Relaxed structures: P63/mmc Ti(0001) on P-3m1 Ba5Nb4O15(0001)

4 cells of Ti(0001) on 1 of Ba5Nb4O15(0001), with [2-1-10] along [11-20]; the film is strained by −1.2% and −1.2% in the plane and +0.8% along its normal. The learned potential PET-MAD placed the film on the substrate, for up to three pairs of terminations. DFT then relaxed up to 6 Å on each side of the interface, with the rest of the substrate held and the rest of the film rigid, and the same atoms of each slab alone.

The interface (Ba10Nb8O30Ti20), relaxed in r2SCAN+rVV10:
68
Lattice="5.789 0 0 -2.8945 5.0134 0 0 0 46.08" pbc="T T F"
Ba 0.001 3.347 6.714
O 1.411 0.825 6.969
O 4.366 0.81 6.973
O 2.9 3.378 6.974
Nb 0 0.001 7.787
Ba 2.894 1.672 9.029
O -0.001 1.716 9.282
O -1.408 4.158 9.281
O 1.41 4.155 9.283
Nb 0 3.344 10.328
Ba 0 0 11.559
O 2.894 0 11.559
O -1.447 2.507 11.559
O 1.447 2.507 11.559
Nb 2.894 1.671 12.797
O 1.469 0.848 13.821
O 4.32 0.848 13.821
O 2.894 3.317 13.821
Ba 0 3.342 14.016
Nb 0 0 15.293
O 0 1.647 16.12
O -1.469 4.19 16.12
O 1.468 4.19 16.12
Ba 2.894 1.671 16.598
Ba 0 3.342 18.274
O 1.426 0.823 18.752
O 4.363 0.823 18.752
O 2.894 3.367 18.752
Nb 0 0 19.579
Ba 2.894 1.671 20.856
O 0 1.696 21.05
O -1.426 4.165 21.05
O 1.426 4.165 21.05
Nb 0 3.342 22.074
Ba 0 0 23.312
O 2.894 0 23.312
O -1.447 2.507 23.312
O 1.447 2.507 23.312
Nb 2.898 1.669 24.45
O 1.443 0.829 25.633
O 4.352 0.829 25.632
O 2.897 3.348 25.633
Ba 0.003 3.34 25.781
Nb -2.891 5.011 26.866
Ba 2.902 1.665 27.807
O 0.008 1.608 28.044
O -1.494 4.204 28.047
O 1.505 4.2 28.043
Ti 0.005 1.674 29.953
Ti -1.442 4.173 29.952
Ti 1.446 4.17 29.952
Ti 2.896 1.668 30.588
Ti -2.89 5.006 32.374
Ti -1.386 2.529 32.494
Ti 1.401 2.529 32.498
Ti 0.008 4.943 32.494
Ti 0.005 1.664 34.783
Ti 2.9 1.664 34.783
Ti -1.442 4.171 34.783
Ti 1.453 4.171 34.783
Ti -1.443 2.499 37.163
Ti 1.452 2.499 37.163
Ti -2.89 5.006 37.163
Ti 0.005 5.006 37.163
Ti -0.004 1.666 39.348
Ti 2.89 1.666 39.348
Ti -1.452 4.172 39.348
Ti 1.443 4.172 39.348

The strained slab of P63/mmc Ti(0001) alone (Ti20), relaxed in r2SCAN+rVV10:
20
Lattice="5.789 0 0 -2.8945 5.0134 0 0 0 22.4" pbc="T T F"
Ti 0.011 1.656 6.646
Ti 2.906 1.656 6.645
Ti -1.435 4.162 6.646
Ti 1.458 4.163 6.645
Ti 1.448 2.498 8.812
Ti 4.343 2.497 8.814
Ti 0.002 5.004 8.813
Ti 2.896 5.004 8.813
Ti 0.002 1.66 11.199
Ti 2.896 1.66 11.199
Ti -1.446 4.167 11.199
Ti 1.449 4.167 11.199
Ti 1.448 2.495 13.578
Ti 4.343 2.495 13.578
Ti 0.001 5.002 13.578
Ti 2.896 5.002 13.578
Ti -0.008 1.662 15.764
Ti 2.886 1.662 15.764
Ti -1.455 4.168 15.764
Ti 1.439 4.168 15.764
